Relaxed structures from a DFT study of these cases:
- an O vacancy near the interface of amorphous Al2O3 on amorphous InGaZnO4
- an O vacancy with added H near the interface of amorphous Al2O3 on amorphous InGaZnO4

They can include metastable forms and reference structures, such as a clean host or a free molecule. Learned potentials proposed many of the starting structures, and made any amorphous part.

A periodic cell (Al52Ga20HIn20O157Zn20, charge +1), relaxed in r2SCAN:
270
Lattice="11 0 0 0 11 0 0 0 25.6374" pbc="T T T"
O 7.563 9.461 0.228
O 0.282 9.906 0.235
Ga 8.278 3.76 0.318
In 2.559 3.937 0.481
O 5.662 7.137 0.584
Zn 6.964 0.252 0.693
Zn 3.561 0.539 0.702
Ga 5.674 5.276 1.075
O 8.93 5.345 1.083
In 3.552 7.49 1.098
O 1.374 7.712 1.142
In 9.411 9.084 1.056
O 5.864 3.238 1.161
In 10.929 6.133 1.184
O 3.82 5.364 1.317
O 3.089 2.21 1.64
O 9.083 2.674 1.598
Zn 10.985 2.89 1.642
O 3.342 9.793 1.58
O 0.402 0.969 1.736
Zn 1.465 9.641 1.848
O 0.917 4.471 2.18
O 5.808 0.294 2.334
O 8.783 10.611 2.438
O 9.636 7.539 2.537
Ga 5.792 2.125 2.568
O 6.377 5.561 2.854
Zn 8.425 5.818 2.958
Ga 10.358 0.301 3.083
O 4.293 7.689 3.087
Ga 2.835 2.033 3.438
Zn 8.852 2.882 3.507
O 0.389 9.729 3.492
In 4.265 9.876 3.481
O 1.048 6.719 3.707
O 7.161 2.088 3.806
O 4.589 2.686 3.886
Zn 4.978 4.7 3.978
Ga 1.329 4.875 3.976
Ga 10.728 7.98 3.976
O 2.889 0.355 4.124
In 7.368 10.927 4.123
O 9.344 4.562 4.248
Zn 2.868 7.12 4.288
In 6.022 7.323 4.302
O 1.618 3.009 4.362
O 6.022 9.389 4.444
O 10.098 1.472 4.474
O 3.196 5.19 4.569
O 7.919 6.897 5
Zn 1.595 10.198 5.036
O 2.954 8.842 5.125
Ga 5.698 2.429 5.506
O 6.165 4.234 5.524
O 8.759 10.065 5.462
Zn 0.119 2.963 5.671
O 10.645 8.132 5.775
O 6.569 0.895 5.929
O 0.841 4.919 5.901
In 8.274 4.99 5.962
O 5.04 6.835 6.128
In 2.781 4.066 6.397
In 9.757 0.554 6.468
O 4.125 2.341 6.59
In 8.654 8.245 6.589
Zn 0.277 6.545 6.742
O 0.817 10.761 6.726
In 3.863 8.307 6.941
O 9.708 2.636 7.014
Zn 2.715 0.948 7.118
O 1.481 2.54 7.187
O 4.12 10.415 7.31
Zn 5.641 5.403 7.369
O 9.392 6.309 7.388
O 1.732 7.697 7.614
In 6.335 10.832 7.663
O 7.413 4.438 7.789
O 7.024 8.823 7.794
Ga 0.804 9.31 7.897
O 3.993 4.525 8.038
O 8.424 0.418 8.126
In 8.076 2.557 8.495
O 6.067 1.883 8.632
Ga 4.404 2.727 8.551
O 10.106 9.053 8.622
In 0.243 3.055 8.819
Zn 8.516 5.524 9.021
O 3.312 1.19 9.138
O 4.179 8.341 9.051
Ga 3.857 10.24 9.217
O 5.929 6.125 9.261
O 1.938 9.783 9.353
O 10.935 1.13 9.572
O 9.418 3.808 9.632
Zn 2.251 7.62 9.581
In 6.294 8.16 9.653
O 5.676 10.405 9.811
O 1.718 3.892 10.005
In 9.348 10.911 9.963
Ga 9.991 7.896 10.13
Zn 1.629 0.523 10.154
O 8.32 7.071 10.225
Ga 4.699 5.292 10.329
O 4.564 3.424 10.375
O 0.499 6.931 10.388
Zn 6.101 1.28 10.544
O 8.057 1.487 10.581
O 3.208 6.42 10.762
Ga 2.909 2.993 11.181
O 9.783 9.372 11.295
In 1.268 5.343 11.589
O 2.186 1.406 11.735
In 9.176 2.843 11.69
O 3.384 9.371 11.841
O 5.896 8.502 11.936
O 5.45 5.939 12.006
Zn 7.535 6.264 11.952
Ga 4.229 7.52 11.971
O 5.233 1.249 12.239
O 10.935 3.73 12.176
O 8.136 4.528 12.412
Zn 5.008 10.351 12.365
O 2.879 4.231 12.517
O 10.141 1.131 12.798
Ga 0.964 1.299 13.091
Ga 9.814 8.908 13.08
O 8.312 7.737 13.193
Ga 2.291 9.127 13.33
Zn 4.376 4.915 13.427
O 0.565 8.252 13.432
O 3.276 7.348 13.513
Ga 5.947 2.067 13.684
O 0.696 5.566 13.695
Ga 6.704 8.45 13.722
O 7.805 2.211 13.818
Al 0.005 3.995 13.922
O 1.506 10.756 13.934
O 5.889 3.867 14.044
O 6.276 10.209 14.035
Al 7.771 4.079 14.079
O 0.995 2.613 14.36
O 9.496 9.905 14.572
Al 0.702 6.962 14.668
In 9.313 1.033 14.785
O 9.485 3.909 14.877
O 7.484 5.597 15.052
O 3.111 9.235 15.111
O 5.754 7.648 15.19
Al 3.692 7.518 15.316
O 5.327 1.465 15.364
O 4.175 5.706 15.363
O 10.242 7.194 15.614
Al 6.189 10.948 15.634
Al 1.94 10.435 15.668
O 2.02 6.781 15.79
O 3.091 3.401 15.854
Al 5.872 5.644 15.863
Al 9.848 8.939 16.02
Al 1.403 2.538 16.114
Al 2.526 5.059 16.116
Al 8.685 6.441 16.058
O 7.832 0.279 16.22
O 2.232 1.002 16.313
O 10.518 1.875 16.439
Al 4.617 2.755 16.425
O 0.735 4.273 16.417
O 8.227 8.205 16.373
O 0.459 9.649 16.402
Al 9.797 3.555 16.696
O 5.771 4.087 16.822
Al 6.513 8.266 16.843
O 5.518 9.787 16.766
O 8.07 2.776 17.282
O 8.879 5.126 17.283
O 3.997 7.69 17.303
O 6.594 6.469 17.381
O 2.724 10.169 17.711
Al 7.918 1.109 17.777
Al 4.199 9.338 17.84
O 4.312 1.904 17.93
Al 7.216 4.204 17.88
O 2.654 5.224 17.893
O 1.548 2.529 18.115
Al 0.978 9.583 18.115
Al 2.639 1.045 18.154
Al 2.756 6.904 18.314
O 10.311 3.48 18.523
Al 1.164 4.316 18.454
O 1.412 7.963 18.615
O 10.194 9.06 18.629
O 6.496 0.511 18.654
Al 10.897 1.778 18.71
O 6.811 8.605 18.65
O 9.332 0.783 18.775
O 0.148 5.772 18.822
O 0.858 0.187 18.879
Al 7.283 6.949 19.005
Al 9.558 5.03 19.175
Al 10.732 7.434 19.297
O 8.937 6.769 19.389
Al 5.117 1.454 19.471
H 5.211 6.124 19.465
O 4.566 9.325 19.637
Al 9.479 10.286 19.698
Al 6.401 9.991 19.772
O 3.35 0.877 19.896
O 3.533 6.733 19.942
O 5.907 6.365 20.12
O 1.836 4.267 20.291
O 0.42 1.899 20.499
O 6.041 2.67 20.475
O 7.984 10.172 20.552
Al 0.953 0.189 20.765
Al 6.165 4.438 20.752
Al 4.798 7.846 20.796
O 5.555 0.268 20.89
O 9.769 4.684 20.916
O 2.055 9.757 20.864
Al 2.941 5.444 21.013
O 0.105 7.45 21.023
Al 3.742 10.479 20.975
O 10.431 10.354 21.133
Al 1.295 3.031 21.442
O 6.267 8.629 21.444
O 4.403 4.516 21.528
Al 0.074 5.761 21.822
Al 1.645 8.183 21.799
Al 6.615 1.564 21.863
O 3.601 8.306 22.034
O 1.867 6.285 22.133
O 7.181 4.868 22.216
Al 7.582 9.564 22.161
O 8.265 2.314 22.274
Al 8.871 4.187 22.372
O 2.682 2.469 22.474
O 0.998 0.448 22.575
O 0.455 4.006 22.63
O 3.857 10.955 22.78
Al 4.148 3.359 22.889
Al 10.598 10.233 22.918
O 6.939 0.04 23.014
O 9.053 9.06 23.022
O 5.617 2.394 23.112
O 9.768 5.925 23.069
Al 2.462 0.882 23.328
O 0.756 8.837 23.293
O 5.01 6.405 23.442
Al 4.131 7.868 23.648
Al 6.563 5.743 23.666
Al 9.269 7.438 23.775
Al 5.318 10.801 23.783
Al 8.744 1.754 23.903
O 9.998 0.529 24.216
O 9.32 3.553 24.195
O 7.558 7.145 24.172
O 5.344 9.086 24.25
Al 0.103 3.949 24.329
O 4.054 3.482 24.656
O 2.815 7.989 24.77
O 2.159 0.55 24.989
Al 5.719 2.652 25.004
O 6.676 4.58 25.037
Al 1.037 8.37 25.03
O 5.199 0.816 25.238
O 7.508 1.948 25.178
O 0.984 5.167 25.214
O 10.254 7.647 25.237
Al 6.559 8.206 25.205
O 0.59 2.585 25.334
Al 0.451 0.744 25.516

A periodic cell (Al52Ga20HIn20O157Zn20, charge +1), relaxed in r2SCAN:
270
Lattice="11 0 0 0 11 0 0 0 25.6374" pbc="T T T"
O 7.571 9.476 0.224
O 0.272 9.902 0.23
Ga 8.281 3.75 0.321
In 2.548 3.944 0.51
O 5.673 7.165 0.626
Zn 6.953 0.253 0.699
Zn 3.548 0.539 0.694
Ga 5.672 5.288 1.087
O 8.941 5.332 1.087
In 3.556 7.505 1.098
O 1.373 7.708 1.138
In 9.406 9.082 1.064
O 5.838 3.227 1.177
In 10.931 6.129 1.179
O 3.818 5.378 1.319
O 3.068 2.2 1.648
O 9.077 2.662 1.605
Zn 10.98 2.877 1.645
O 3.335 9.8 1.59
O 0.394 0.955 1.734
Zn 1.458 9.642 1.844
O 0.921 4.463 2.176
O 5.806 0.286 2.345
O 8.777 10.605 2.447
O 9.634 7.534 2.538
Ga 5.786 2.116 2.579
O 6.378 5.557 2.863
Zn 8.428 5.813 2.957
Ga 10.352 0.295 3.086
O 4.287 7.692 3.094
Ga 2.83 2.026 3.447
Zn 8.848 2.879 3.512
O 0.385 9.723 3.491
In 4.258 9.875 3.491
O 1.046 6.712 3.703
O 7.157 2.087 3.815
O 4.583 2.682 3.894
Zn 4.976 4.695 3.981
Ga 1.327 4.871 3.976
Ga 10.727 7.974 3.975
O 2.888 0.355 4.147
In 7.362 10.921 4.128
O 9.349 4.559 4.248
Zn 2.865 7.116 4.29
In 6.023 7.323 4.299
O 1.61 3.006 4.359
O 10.096 1.469 4.474
O 6.014 9.387 4.459
O 3.194 5.185 4.57
O 7.92 6.897 5
Zn 1.587 10.19 5.037
O 2.946 8.837 5.13
Ga 5.702 2.429 5.508
O 6.167 4.235 5.526
O 8.761 10.061 5.46
Zn 0.121 2.96 5.671
O 10.648 8.131 5.774
O 6.569 0.893 5.933
O 0.843 4.918 5.905
In 8.279 4.992 5.96
O 5.038 6.833 6.123
In 2.783 4.069 6.402
In 9.757 0.551 6.464
O 4.129 2.346 6.593
In 8.656 8.244 6.587
Zn 0.279 6.545 6.744
O 0.813 10.761 6.727
In 3.869 8.308 6.94
O 9.713 2.633 7.013
Zn 2.722 0.946 7.111
O 1.486 2.537 7.184
O 4.121 10.416 7.311
Zn 5.647 5.401 7.358
O 9.393 6.311 7.387
O 1.735 7.697 7.612
In 6.334 10.833 7.665
O 7.419 4.435 7.785
O 7.028 8.826 7.793
Ga 0.806 9.309 7.895
O 3.999 4.53 8.042
O 8.425 0.418 8.121
In 8.08 2.556 8.49
Ga 4.407 2.726 8.549
O 6.071 1.886 8.63
O 10.107 9.054 8.619
In 0.247 3.054 8.812
Zn 8.515 5.524 9.018
O 3.314 1.191 9.137
O 4.185 8.343 9.05
O 5.939 6.129 9.245
Ga 3.859 10.241 9.22
O 1.939 9.783 9.351
O 10.932 1.137 9.582
O 9.423 3.809 9.625
Zn 2.255 7.621 9.575
In 6.302 8.161 9.65
O 5.679 10.412 9.811
O 1.727 3.894 9.99
In 9.349 10.907 9.953
Zn 1.63 0.525 10.147
Ga 9.994 7.897 10.127
O 8.325 7.071 10.222
Ga 4.703 5.294 10.304
O 4.571 3.426 10.371
O 0.502 6.93 10.378
Zn 6.103 1.29 10.543
O 8.06 1.484 10.576
O 3.214 6.418 10.749
Ga 2.915 2.994 11.172
O 9.788 9.375 11.29
In 1.273 5.342 11.571
O 2.192 1.409 11.726
In 9.189 2.837 11.673
O 3.4 9.379 11.822
Zn 7.543 6.265 11.947
Ga 4.243 7.525 11.95
O 5.909 8.505 11.918
O 5.46 5.94 11.985
O 5.232 1.265 12.236
O 10.957 3.709 12.158
O 8.154 4.527 12.394
Zn 5.022 10.361 12.353
O 2.876 4.23 12.511
O 10.148 1.135 12.803
Ga 0.973 1.308 13.084
Ga 9.823 8.915 13.075
O 8.323 7.742 13.187
Ga 2.307 9.132 13.312
Zn 4.374 4.93 13.402
O 0.58 8.263 13.409
O 3.292 7.349 13.491
Ga 5.944 2.082 13.683
O 0.676 5.572 13.667
Ga 6.711 8.455 13.707
O 7.802 2.215 13.807
Al 0.016 3.99 13.9
O 1.526 10.764 13.918
O 5.896 3.891 14.044
O 6.293 10.218 14.013
Al 7.792 4.075 14.058
O 1.01 2.618 14.359
Al 0.714 6.968 14.639
O 9.507 9.912 14.569
In 9.319 1.044 14.781
O 9.501 3.889 14.861
O 7.514 5.593 15.023
O 3.131 9.239 15.089
O 5.766 7.648 15.157
O 4.18 5.702 15.35
Al 3.715 7.52 15.296
O 5.324 1.458 15.351
O 10.252 7.209 15.583
Al 1.966 10.444 15.644
Al 6.205 10.945 15.619
Al 5.883 5.586 15.804
O 2.034 6.782 15.752
O 3.094 3.408 15.861
Al 8.695 6.459 16.031
Al 9.864 8.944 16.011
Al 1.416 2.541 16.115
Al 2.53 5.07 16.112
O 7.841 0.3 16.205
O 2.247 1.005 16.309
O 10.543 1.877 16.447
Al 4.616 2.741 16.419
O 0.729 4.276 16.42
O 8.242 8.208 16.396
O 0.485 9.652 16.384
Al 9.825 3.567 16.679
O 5.791 4.05 16.795
Al 6.513 8.229 16.846
O 5.558 9.782 16.758
O 8.106 2.788 17.273
O 8.917 5.166 17.267
O 6.582 6.42 17.311
O 4.043 7.696 17.282
O 2.767 10.174 17.693
Al 7.926 1.115 17.77
Al 7.236 4.223 17.844
Al 4.246 9.342 17.845
O 4.321 1.902 17.929
O 2.626 5.236 17.892
O 1.561 2.535 18.115
Al 1.041 9.586 18.079
Al 2.659 1.048 18.153
Al 2.869 6.889 18.335
Al 1.136 4.329 18.444
O 10.323 3.473 18.522
O 1.501 7.956 18.561
O 10.244 9.008 18.613
O 6.511 0.513 18.656
O 9.352 0.751 18.742
Al 10.911 1.761 18.676
O 6.716 8.491 18.672
O 0.048 5.789 18.78
O 0.879 0.172 18.861
Al 7.013 6.756 19.033
Al 9.494 4.969 19.159
Al 10.916 7.454 19.253
Al 5.134 1.486 19.475
O 8.779 6.795 19.549
O 4.563 9.338 19.648
Al 9.503 10.253 19.665
Al 6.393 9.951 19.786
O 3.357 0.875 19.9
O 3.486 6.75 19.985
O 1.764 4.311 20.302
O 5.939 6.333 20.35
O 0.423 1.884 20.479
O 5.996 2.792 20.458
H 8.798 6.845 20.517
O 8.007 10.11 20.506
Al 0.965 0.175 20.75
Al 4.844 7.756 20.796
O 5.591 0.333 20.886
Al 6.022 4.585 20.853
O 9.717 4.724 20.913
O 2.062 9.737 20.859
Al 2.902 5.468 21.037
O 0.113 7.426 20.989
Al 3.755 10.458 20.963
O 10.441 10.335 21.108
Al 1.273 3.025 21.436
O 6.222 8.731 21.467
O 4.309 4.533 21.624
Al 6.589 1.641 21.84
Al 0.076 5.743 21.838
Al 1.676 8.171 21.814
O 3.615 8.275 22.036
O 1.834 6.285 22.181
Al 7.583 9.61 22.152
O 8.254 2.33 22.255
O 7.154 4.845 22.29
Al 8.839 4.176 22.379
O 2.643 2.461 22.49
O 0.994 0.428 22.561
O 0.404 3.99 22.62
O 3.866 10.951 22.765
Al 4.098 3.35 22.937
Al 10.596 10.225 22.898
O 6.972 0.092 23.017
O 9.746 5.959 23.043
O 9.047 9.06 23.002
O 5.589 2.409 23.123
Al 2.456 0.857 23.319
O 0.746 8.824 23.284
O 5.012 6.419 23.53
Al 6.563 5.75 23.718
Al 4.141 7.891 23.658
Al 9.261 7.453 23.791
Al 5.336 10.821 23.766
Al 8.702 1.724 23.884
O 9.983 0.522 24.194
O 9.299 3.549 24.192
O 7.562 7.152 24.205
Al 0.086 3.92 24.331
O 5.354 9.111 24.257
O 4.03 3.463 24.694
O 2.817 8.024 24.774
O 2.148 0.535 24.98
Al 5.702 2.65 25.027
Al 1.035 8.373 25.028
O 6.669 4.59 25.087
O 5.192 0.814 25.238
O 7.494 1.954 25.182
O 0.969 5.146 25.206
O 10.254 7.648 25.242
Al 6.554 8.22 25.218
O 0.57 2.565 25.336
Al 0.438 0.734 25.509

A periodic cell (Al52Ga20HIn20O157Zn20, charge +1), relaxed in r2SCAN:
270
Lattice="11 0 0 0 11 0 0 0 25.6374" pbc="T T T"
O 7.568 9.475 0.228
O 0.278 9.911 0.226
Ga 8.286 3.754 0.306
In 2.556 3.953 0.492
O 5.678 7.169 0.618
Zn 6.957 0.256 0.698
Zn 3.547 0.551 0.693
In 9.411 9.089 1.049
Ga 5.679 5.294 1.071
O 8.944 5.338 1.076
In 3.564 7.511 1.087
O 1.382 7.716 1.133
O 5.85 3.238 1.172
In 10.932 6.141 1.168
O 3.826 5.382 1.321
O 3.077 2.216 1.647
O 9.079 2.674 1.603
Zn 10.983 2.896 1.634
O 3.335 9.816 1.596
O 0.397 0.971 1.73
Zn 1.457 9.646 1.837
O 0.916 4.482 2.181
O 5.817 0.299 2.357
O 8.777 10.613 2.445
O 9.636 7.545 2.534
Ga 5.788 2.131 2.575
O 6.382 5.573 2.855
Zn 8.43 5.821 2.937
Ga 10.352 0.31 3.075
O 4.286 7.708 3.09
Ga 2.834 2.041 3.443
Zn 8.849 2.894 3.504
O 0.387 9.738 3.491
In 4.256 9.892 3.493
O 1.046 6.732 3.719
O 7.153 2.111 3.822
O 4.587 2.701 3.892
Zn 4.971 4.714 3.96
Ga 1.329 4.89 3.974
Ga 10.722 7.992 3.974
In 7.357 10.936 4.123
O 2.894 0.378 4.166
O 9.347 4.575 4.245
Zn 2.866 7.138 4.289
In 6.021 7.339 4.288
O 1.62 3.026 4.36
O 10.097 1.481 4.471
O 6.008 9.404 4.471
O 3.196 5.206 4.572
O 7.915 6.92 5
Zn 1.582 10.207 5.036
O 2.947 8.857 5.136
Ga 5.72 2.452 5.496
O 6.162 4.265 5.52
O 8.752 10.072 5.458
Zn 0.127 2.966 5.658
O 10.643 8.151 5.776
O 6.587 0.92 5.943
O 0.844 4.928 5.911
In 8.274 5.015 5.949
O 5.045 6.859 6.123
In 2.79 4.086 6.397
In 9.752 0.559 6.454
O 4.148 2.37 6.594
In 8.645 8.259 6.581
Zn 0.277 6.56 6.734
O 0.805 10.772 6.731
In 3.876 8.331 6.941
O 9.735 2.635 7.02
Zn 2.742 0.962 7.093
O 1.502 2.539 7.169
Zn 5.651 5.415 7.34
O 4.13 10.44 7.317
O 9.388 6.332 7.382
O 1.735 7.713 7.614
In 6.339 10.861 7.676
O 7.426 4.441 7.775
O 7.036 8.858 7.81
Ga 0.803 9.321 7.895
O 8.435 0.433 8.128
O 4.002 4.551 8.05
In 8.088 2.567 8.486
Ga 4.412 2.74 8.544
O 6.078 1.905 8.642
O 10.113 9.076 8.647
In 0.252 3.056 8.785
Zn 8.517 5.538 9.007
O 3.308 1.215 9.14
O 4.191 8.369 9.056
O 5.946 6.148 9.228
Ga 3.86 10.268 9.224
O 1.942 9.799 9.352
O 10.911 1.176 9.643
O 9.434 3.825 9.616
Zn 2.255 7.636 9.57
In 6.308 8.178 9.653
O 5.666 10.45 9.84
O 1.722 3.894 9.979
In 9.345 10.903 9.961
Zn 1.617 0.534 10.146
Ga 9.995 7.909 10.146
O 8.33 7.073 10.227
Ga 4.696 5.305 10.264
O 4.569 3.436 10.368
O 0.506 6.943 10.379
Zn 6.102 1.338 10.563
O 8.063 1.49 10.59
O 3.22 6.433 10.741
Ga 2.908 2.983 11.155
O 9.779 9.376 11.322
In 9.24 2.837 11.635
In 1.27 5.348 11.556
O 2.189 1.401 11.732
O 3.414 9.39 11.849
Zn 7.539 6.257 11.938
Ga 4.254 7.554 11.929
O 5.924 8.52 11.904
O 5.465 5.943 11.96
O 10.967 3.728 12.174
O 5.24 1.323 12.271
Zn 5.038 10.399 12.344
O 8.136 4.497 12.369
O 2.856 4.216 12.494
O 10.142 1.141 12.837
Ga 0.98 1.291 13.104
Ga 9.826 8.889 13.108
O 8.318 7.716 13.198
Zn 4.297 5.033 13.339
Ga 2.317 9.134 13.329
O 0.598 8.258 13.413
O 3.336 7.31 13.485
Ga 5.938 2.109 13.739
O 0.721 5.583 13.665
Ga 6.713 8.474 13.701
O 7.784 2.237 13.894
Al 0.077 3.998 13.919
O 1.53 10.753 13.944
Al 7.888 4.067 14.045
O 6.311 10.254 13.993
O 5.874 3.956 14.114
O 1.059 2.616 14.352
Al 0.755 6.972 14.649
O 9.478 9.851 14.621
In 9.306 0.987 14.802
O 9.545 3.954 14.854
O 7.51 5.56 15.037
O 5.751 7.727 15.14
O 3.13 9.209 15.094
O 4.204 5.675 15.349
Al 3.772 7.501 15.295
O 5.307 1.443 15.377
Al 5.86 5.161 15.562
O 10.291 7.186 15.594
Al 6.187 10.923 15.623
Al 1.966 10.411 15.679
O 2.074 6.767 15.757
O 3.101 3.385 15.887
Al 8.767 6.378 15.986
Al 1.407 2.515 16.123
Al 2.529 5.047 16.128
Al 9.848 8.899 16.091
O 7.826 0.235 16.229
O 2.248 0.982 16.33
O 10.531 1.869 16.388
O 0.743 4.261 16.402
O 8.223 8.068 16.405
O 0.477 9.628 16.387
Al 4.558 2.648 16.492
Al 9.81 3.539 16.686
Al 6.504 8.227 16.814
O 5.524 9.772 16.765
O 5.775 3.942 16.858
O 8.1 2.735 17.234
O 8.853 5.111 17.244
O 4.024 7.655 17.325
O 6.372 6.397 17.437
H 5.435 6.358 17.715
O 2.731 10.123 17.699
Al 7.91 1.084 17.78
Al 7.247 4.132 17.916
O 2.644 5.217 17.898
Al 4.224 9.318 17.861
O 4.265 1.831 17.989
O 1.535 2.511 18.12
Al 0.988 9.553 18.099
Al 2.603 0.992 18.197
Al 2.764 6.888 18.353
O 10.296 3.461 18.512
Al 1.153 4.306 18.467
O 1.387 7.925 18.581
O 6.779 8.543 18.642
O 10.176 9.043 18.558
O 6.488 0.514 18.669
Al 10.893 1.771 18.735
O 9.345 0.765 18.753
O 0.112 5.741 18.804
O 0.869 0.166 18.86
Al 9.509 5.011 19.181
Al 7.224 6.904 19.177
Al 10.707 7.404 19.269
O 8.922 6.765 19.363
Al 5.092 1.444 19.527
O 4.576 9.311 19.64
Al 9.49 10.264 19.671
Al 6.394 9.96 19.793
O 3.307 0.812 19.956
O 3.489 6.739 19.971
O 1.82 4.261 20.294
O 5.982 6.336 20.294
O 0.427 1.875 20.502
O 5.968 2.753 20.479
O 8.001 10.158 20.523
Al 0.988 0.163 20.753
Al 6.062 4.572 20.8
Al 4.862 7.728 20.775
O 2.037 9.694 20.843
O 5.572 0.296 20.907
O 9.749 4.677 20.923
Al 2.916 5.451 21.027
O 0.092 7.427 20.994
Al 3.737 10.37 21.006
O 10.449 10.335 21.1
Al 1.293 3.018 21.448
O 6.259 8.698 21.431
O 4.342 4.541 21.61
Al 6.594 1.617 21.848
Al 0.053 5.75 21.82
Al 1.638 8.146 21.779
O 3.646 8.315 22.005
O 1.841 6.285 22.153
Al 7.593 9.595 22.152
O 8.253 2.319 22.255
O 7.154 4.834 22.274
Al 8.838 4.174 22.369
O 2.669 2.453 22.49
O 1.014 0.409 22.56
O 0.451 3.998 22.627
O 3.863 10.929 22.79
Al 4.122 3.352 22.921
Al 10.603 10.218 22.892
O 6.975 0.077 23.022
O 9.057 9.064 23.009
O 5.593 2.384 23.132
O 9.765 5.924 23.076
Al 2.467 0.859 23.322
O 0.748 8.813 23.277
O 5.018 6.439 23.505
Al 4.145 7.911 23.635
Al 6.565 5.754 23.69
Al 9.274 7.443 23.77
Al 5.341 10.827 23.775
Al 8.713 1.726 23.881
O 9.997 0.528 24.191
O 9.307 3.541 24.187
O 7.569 7.153 24.188
O 5.365 9.114 24.25
Al 0.09 3.947 24.322
O 4.045 3.478 24.683
O 2.828 8.034 24.764
O 2.149 0.554 24.985
Al 5.71 2.652 25.022
Al 1.041 8.377 25.017
O 6.673 4.597 25.071
O 7.502 1.955 25.181
O 0.981 5.162 25.209
O 10.257 7.653 25.236
Al 6.563 8.218 25.204
O 5.199 0.816 25.252
O 0.574 2.587 25.335
Al 0.439 0.75 25.502
